Relaxed structures from a DFT study of the intrinsic stacking fault on (111) in a random fcc Ag0.75Au0.25 alloy

They can include metastable forms and reference structures, such as a clean host or a free molecule. Learned potentials proposed many of the starting structures, and made any amorphous part.

The alloy (54 Ag and 18 Au atoms), relaxed in r2SCAN:
72
Lattice="8.7152 -5.0317 0 0 10.0634 0 -1.4525 0.8386 14.2669" pbc="T T T"
Ag 5.808 -3.348 1.196
Ag 1.457 -0.835 1.198
Ag 4.366 -0.834 1.194
Ag 7.26 -0.843 1.199
Ag -0.008 1.675 1.194
Au 2.919 1.67 1.196
Ag 5.827 1.686 1.188
Au 1.447 4.185 1.206
Au 4.368 4.199 1.2
Ag 7.263 4.197 1.19
Ag 0.003 6.703 1.195
Ag 2.904 6.698 1.193
Ag 4.357 -2.514 3.566
Ag 7.257 -2.517 3.584
Au 2.906 -0.01 3.575
Ag 5.81 -0.003 3.57
Ag 1.453 2.515 3.577
Ag 4.365 2.518 3.583
Au 7.274 2.498 3.572
Ag 0.006 5.027 3.571
Ag 2.914 5.04 3.582
Ag 5.814 5.03 3.576
Ag 1.458 7.545 3.577
Au -0.006 10.057 3.566
Ag 1.453 0.833 5.945
Au 4.363 0.82 5.942
Ag 7.257 0.84 5.941
Au 0.006 3.375 5.945
Ag 2.911 3.359 5.949
Ag 1.454 5.873 5.944
Ag 4.363 5.874 5.942
Au 7.266 -4.189 5.956
Ag 5.815 -1.68 5.957
Ag 5.808 3.357 5.953
Ag -0.005 8.383 5.959
Ag 2.906 8.374 5.954
Ag 5.807 -3.347 8.317
Ag 4.362 -0.844 8.329
Ag 7.268 -0.835 8.333
Ag 0.005 1.675 8.319
Au 2.913 1.656 8.318
Ag 5.811 1.669 8.316
Au 1.444 4.195 8.331
Au 4.355 4.201 8.32
Ag 7.255 4.193 8.323
Ag -0.009 6.709 8.315
Ag 2.895 6.717 8.319
Ag 1.449 9.214 8.329
Ag 4.356 -2.498 10.694
Ag 7.252 -2.518 10.7
Ag 2.907 0.004 10.694
Ag 5.82 0 10.702
Ag 1.45 2.504 10.692
Ag 4.365 2.516 10.699
Ag 7.261 2.513 10.69
Ag -0.004 5.024 10.698
Au 2.895 5.039 10.704
Au 5.796 5.042 10.701
Ag 1.448 7.553 10.699
Au -0.013 10.06 10.685
Ag 2.91 -1.658 13.079
Ag 5.802 -1.674 13.082
Ag 4.365 0.842 13.073
Ag 7.267 0.84 13.076
Au 1.452 0.852 13.07
Ag 5.814 3.347 13.078
Ag -0.015 3.354 13.079
Ag 2.902 3.351 13.073
Au 1.453 5.875 13.058
Ag 4.353 5.874 13.079
Ag 7.246 5.868 13.081
Au -0.005 8.397 13.095

The alloy (54 Ag and 18 Au atoms), relaxed in r2SCAN:
72
Lattice="8.7152 -5.0317 0 0 10.0634 0 0 -1.6772 14.2647" pbc="T T T"
Ag 7.274 -4.202 1.183
Ag 2.907 -1.675 1.192
Ag 5.804 -1.685 1.186
Ag 8.706 -1.681 1.193
Au 4.355 0.831 1.186
Ag 7.25 0.825 1.184
Ag 1.453 0.851 1.183
Au 5.83 3.349 1.185
Au 2.902 3.364 1.195
Ag 1.45 5.864 1.175
Ag 4.369 5.863 1.18
Ag 0.001 8.389 1.187
Au 4.358 -2.534 3.563
Ag 7.252 -2.516 3.565
Ag 0.015 0.015 3.572
Ag 2.91 0.005 3.573
Ag 5.802 0.002 3.579
Au 8.703 0.005 3.565
Ag 1.45 2.523 3.569
Ag 4.365 2.518 3.57
Ag 7.275 2.526 3.575
Ag 2.898 5.028 3.579
Ag 5.817 5.029 3.569
Au 1.453 7.548 3.553
Ag 2.907 -1.682 5.946
Au 5.808 -1.692 5.946
Ag 8.704 -1.667 5.94
Ag 4.362 0.847 5.95
Au 1.461 0.866 5.948
Ag 2.906 3.36 5.946
Ag 5.816 3.358 5.941
Ag 7.27 -4.193 5.953
Ag 7.257 0.848 5.957
Ag 1.447 5.871 5.956
Ag 4.357 5.853 5.954
Au 0.009 8.399 5.959
Ag 5.815 -3.362 8.325
Au 4.368 -0.856 8.321
Ag 1.46 -0.839 8.322
Ag 7.265 -0.845 8.317
Ag 0.004 1.683 8.332
Au 2.9 1.679 8.332
Au 5.809 1.687 8.324
Ag 8.711 1.68 8.325
Ag 1.444 4.196 8.315
Ag 4.35 4.199 8.323
Ag 7.26 4.201 8.316
Ag 2.903 6.699 8.329
Ag 8.706 -5.031 10.698
Ag 4.365 -2.521 10.692
Ag 7.271 -2.516 10.7
Ag 2.904 -0.015 10.695
Ag 5.819 -0.004 10.701
Ag 8.713 -0.002 10.692
Ag 1.448 2.51 10.693
Au 4.348 2.522 10.71
Au 7.255 2.524 10.701
Ag 2.903 5.033 10.698
Ag 5.813 5.048 10.694
Au 1.444 7.543 10.688
Ag 7.262 -4.188 13.084
Au 2.905 -1.681 13.061
Ag 5.81 -1.684 13.063
Ag 8.708 -1.675 13.067
Ag 1.439 0.844 13.07
Ag 4.353 0.833 13.065
Ag 7.266 0.833 13.073
Au 2.902 3.352 13.065
Ag 5.817 3.358 13.068
Au 1.45 5.862 13.088
Ag 4.365 5.867 13.073
Ag 0.003 8.387 13.069

The alloy (54 Ag and 18 Au atoms), relaxed in r2SCAN:
72
Lattice="8.7152 -5.0317 0 0 10.0634 0 1.4525 0.8386 14.2642" pbc="T T T"
Ag 5.818 -1.677 1.188
Ag 8.708 -1.685 1.189
Ag 1.444 0.846 1.175
Au 4.368 0.846 1.167
Ag 7.269 0.834 1.176
Au 2.894 3.364 1.192
Au 5.819 3.361 1.178
Ag 8.714 3.354 1.186
Ag 1.458 5.867 1.176
Ag 4.364 5.867 1.18
Ag 7.255 5.868 1.171
Ag 2.913 8.398 1.18
Ag 8.702 -3.363 3.559
Au 4.366 -0.836 3.554
Ag 7.276 -0.844 3.566
Ag 2.904 1.678 3.558
Ag 5.818 1.672 3.558
Au 8.729 1.665 3.553
Ag 1.465 4.193 3.555
Ag 4.366 4.198 3.568
Ag 7.254 4.191 3.56
Ag 2.911 6.727 3.556
Ag 5.81 6.713 3.567
Au 1.436 9.233 3.556
Ag 5.801 -1.686 5.946
Ag 8.715 -1.685 5.947
Ag 4.368 0.833 5.94
Au 7.271 0.833 5.938
Au 2.903 3.363 5.937
Ag 5.811 3.355 5.942
Ag 1.446 5.87 5.942
Ag 4.343 5.864 5.941
Ag 7.254 5.871 5.944
Au 1.456 0.846 5.952
Ag 8.714 3.367 5.954
Ag 2.907 8.395 5.95
Ag 8.709 -3.349 8.318
Ag 4.355 -0.847 8.336
Ag 7.265 -0.846 8.32
Ag 2.911 1.671 8.321
Au 5.824 1.655 8.321
Ag 8.722 1.673 8.322
Ag 1.456 4.193 8.334
Au 4.348 4.189 8.331
Au 7.257 4.199 8.323
Ag 2.895 6.712 8.315
Ag 5.798 6.714 8.319
Ag 1.449 9.227 8.324
Ag 7.263 -2.501 10.692
Au 2.896 -0.005 10.692
Ag 5.818 -0.004 10.695
Ag 8.722 0 10.698
Ag 1.444 2.515 10.7
Ag 4.356 2.501 10.692
Ag 7.273 2.514 10.702
Ag 2.901 5.024 10.693
Au 5.802 5.037 10.709
Au 8.709 5.043 10.701
Ag 1.451 7.547 10.694
Ag 4.356 7.548 10.701
Ag 5.82 -1.677 13.078
Ag 8.714 -1.668 13.079
Ag 1.453 0.84 13.074
Au 4.361 0.84 13.061
Ag 7.269 0.836 13.065
Ag 2.891 3.357 13.071
Ag 5.804 3.351 13.066
Ag 8.719 3.353 13.073
Ag 1.448 5.873 13.064
Au 4.353 5.868 13.065
Ag 7.266 5.875 13.063
Au 2.906 8.383 13.091

The alloy (54 Ag and 18 Au atoms), relaxed in r2SCAN:
72
Lattice="8.7152 -5.0317 0 0 10.0634 0 -1.4525 0.8386 14.2673" pbc="T T T"
Ag 2.912 -1.669 1.187
Ag 5.813 -1.675 1.186
Ag 1.441 0.845 1.176
Au 4.361 0.846 1.168
Ag 7.266 0.832 1.175
Ag -0.012 3.348 1.186
Au 2.891 3.365 1.191
Au 5.822 3.358 1.18
Ag 1.459 5.861 1.173
Ag 4.362 5.868 1.172
Ag 7.256 5.869 1.174
Ag -0.002 8.384 1.182
Au 4.355 -0.837 3.549
Ag 2.898 1.685 3.549
Au 0.01 6.683 3.543
Au 1.438 9.222 3.543
Ag 7.262 -0.845 3.557
Ag -0.013 1.671 3.557
Ag 5.809 1.677 3.558
Ag 1.454 4.193 3.556
Ag 4.365 4.202 3.557
Ag 7.258 4.187 3.556
Ag 2.91 6.712 3.558
Ag 5.805 6.711 3.551
Ag 4.355 -2.504 5.934
Ag 7.259 -2.525 5.942
Ag 2.895 0.007 5.931
Au 5.812 -0.008 5.937
Au 1.448 2.525 5.917
Ag 4.361 2.522 5.928
Ag 7.267 2.503 5.932
Ag 0.007 5.03 5.936
Ag 2.913 5.04 5.93
Ag 5.805 5.029 5.931
Ag 1.446 7.555 5.939
Au -0.019 10.055 5.944
Ag 5.804 -3.35 8.314
Ag 4.358 -0.839 8.319
Ag 7.258 -0.841 8.322
Ag 0.006 1.673 8.322
Au 2.924 1.67 8.321
Ag 5.821 1.672 8.314
Au 1.449 4.189 8.323
Au 4.377 4.203 8.313
Ag 7.268 4.191 8.319
Ag 0.001 6.698 8.321
Ag 2.899 6.71 8.311
Ag 1.455 9.217 8.322
Ag 4.358 -2.499 10.698
Ag 7.255 -2.515 10.695
Ag 2.915 0 10.689
Ag 5.818 0.001 10.704
Ag 1.45 2.507 10.703
Ag 4.372 2.517 10.701
Ag 7.267 2.514 10.695
Ag -0.003 5.02 10.692
Au 2.901 5.04 10.713
Au 5.809 5.043 10.703
Ag 1.454 7.551 10.698
Au -0.002 10.059 10.694
Ag 7.262 -4.19 13.073
Ag 2.913 -1.675 13.079
Ag 5.807 -1.669 13.08
Au 1.456 0.842 13.064
Ag 4.361 0.837 13.066
Ag 7.257 0.842 13.066
Ag -0.015 3.358 13.075
Ag 2.903 3.352 13.071
Ag 5.816 3.354 13.075
Au 1.447 5.87 13.063
Ag 4.364 5.874 13.067
Au 0.002 8.382 13.097

The alloy (54 Ag and 18 Au atoms), relaxed in r2SCAN:
72
Lattice="8.7152 -5.0317 0 0 10.0634 0 0 -1.6772 14.2655" pbc="T T T"
Ag 7.257 -4.192 1.173
Ag 2.914 -1.671 1.188
Ag 5.813 -1.678 1.185
Ag 8.701 -1.686 1.189
Ag 1.443 0.847 1.179
Au 4.365 0.847 1.171
Ag 7.266 0.834 1.175
Au 2.893 3.367 1.196
Au 5.824 3.358 1.182
Ag 1.458 5.863 1.173
Ag 4.364 5.867 1.178
Ag 0.001 8.386 1.181
Au 1.445 -0.84 3.546
Au 0.009 6.69 3.544
Ag 5.809 -3.355 3.553
Ag 8.707 -3.357 3.56
Au 4.358 -0.841 3.551
Ag 7.259 -0.841 3.557
Ag 2.903 1.683 3.553
Ag 5.811 1.676 3.561
Ag 1.451 4.197 3.552
Ag 4.366 4.2 3.562
Ag 7.267 4.191 3.553
Ag 2.91 6.711 3.557
Ag 4.359 -2.53 5.929
Ag 7.267 -2.518 5.938
Au 0.003 0.004 5.936
Ag 2.901 -0.007 5.925
Au 5.807 -0.014 5.927
Ag 8.709 0.006 5.929
Au 1.454 2.538 5.916
Ag 4.357 2.519 5.926
Ag 7.261 2.515 5.923
Ag 2.907 5.036 5.928
Ag 5.819 5.03 5.921
Ag 1.448 7.543 5.936
Ag 7.262 -4.194 8.308
Ag 2.901 -1.687 8.306
Ag 5.812 -1.683 8.313
Ag 1.447 0.839 8.304
Au 4.346 0.811 8.311
Ag 7.256 0.828 8.296
Ag 0.008 3.362 8.32
Au 2.899 3.359 8.313
Au 5.809 3.356 8.299
Ag 8.711 3.352 8.307
Ag 1.458 5.873 8.305
Ag 4.366 5.87 8.302
Ag 4.364 -2.527 10.689
Ag 7.261 -2.51 10.686
Ag 0.006 0.011 10.693
Ag 2.904 -0.01 10.691
Ag 5.813 0.001 10.7
Ag 8.705 0.016 10.692
Ag 1.443 2.512 10.691
Au 4.35 2.509 10.711
Au 7.267 2.526 10.696
Ag 2.9 5.028 10.693
Ag 5.818 5.04 10.693
Au 1.46 7.546 10.68
Ag 7.261 -4.184 13.076
Au 2.91 -1.673 13.068
Ag 5.814 -1.679 13.065
Ag 8.706 -1.672 13.064
Ag 1.439 0.846 13.076
Ag 4.352 0.837 13.074
Ag 7.267 0.842 13.077
Au 2.898 3.352 13.066
Ag 5.818 3.358 13.066
Au 1.457 5.866 13.093
Ag 4.368 5.865 13.077
Ag 0.006 8.39 13.072

The alloy (54 Ag and 18 Au atoms), relaxed in r2SCAN:
72
Lattice="8.7152 -5.0317 0 0 10.0634 0 1.4525 0.8386 14.2656" pbc="T T T"
Ag 5.812 -1.682 1.182
Ag 8.705 -1.688 1.186
Ag 1.446 0.848 1.18
Au 4.368 0.846 1.177
Ag 7.264 0.834 1.177
Au 2.893 3.365 1.194
Au 5.823 3.358 1.183
Ag 8.711 3.356 1.183
Ag 1.452 5.865 1.178
Ag 4.356 5.866 1.175
Ag 7.26 5.869 1.177
Ag 2.91 8.394 1.189
Au 4.355 -0.844 3.549
Au 8.722 1.659 3.548
Ag 5.807 6.709 3.549
Au 1.442 9.222 3.546
Ag 8.708 -3.355 3.562
Ag 7.261 -0.844 3.555
Ag 2.904 1.684 3.556
Ag 5.814 1.678 3.566
Ag 1.451 4.193 3.554
Ag 4.368 4.202 3.561
Ag 7.266 4.191 3.556
Ag 2.907 6.709 3.558
Ag 7.268 -2.519 5.937
Ag 2.905 -0.005 5.922
Au 5.811 -0.02 5.921
Ag 8.709 0.004 5.926
Au 1.459 2.539 5.926
Ag 4.363 2.521 5.93
Ag 7.261 2.518 5.93
Ag 2.907 5.036 5.925
Ag 5.817 5.034 5.921
Au 8.72 5.041 5.937
Ag 1.448 7.548 5.937
Ag 4.359 7.537 5.93
Ag 5.817 -1.685 8.312
Ag 8.724 -1.677 8.312
Ag 1.463 0.839 8.298
Au 4.368 0.819 8.297
Ag 7.262 0.83 8.295
Au 2.903 3.362 8.309
Au 5.815 3.358 8.302
Ag 8.709 3.353 8.296
Ag 1.447 5.876 8.298
Ag 4.352 5.881 8.294
Ag 7.26 5.873 8.299
Ag 2.902 8.381 8.306
Ag 8.715 -3.364 10.686
Ag 4.356 -0.83 10.681
Ag 7.276 -0.846 10.682
Ag 2.911 1.678 10.676
Ag 5.813 1.673 10.686
Ag 8.71 1.666 10.677
Ag 1.455 4.193 10.684
Au 4.349 4.215 10.684
Au 7.263 4.189 10.691
Ag 2.903 6.724 10.685
Ag 5.816 6.718 10.678
Au 1.443 9.22 10.671
Ag 5.807 -1.688 13.064
Ag 8.714 -1.68 13.067
Ag 1.468 0.845 13.065
Au 4.369 0.836 13.065
Ag 7.262 0.827 13.063
Ag 2.899 3.355 13.062
Ag 5.809 3.357 13.065
Ag 8.713 3.36 13.068
Ag 1.431 5.87 13.067
Au 4.343 5.87 13.065
Ag 7.266 5.874 13.069
Au 2.897 8.391 13.084
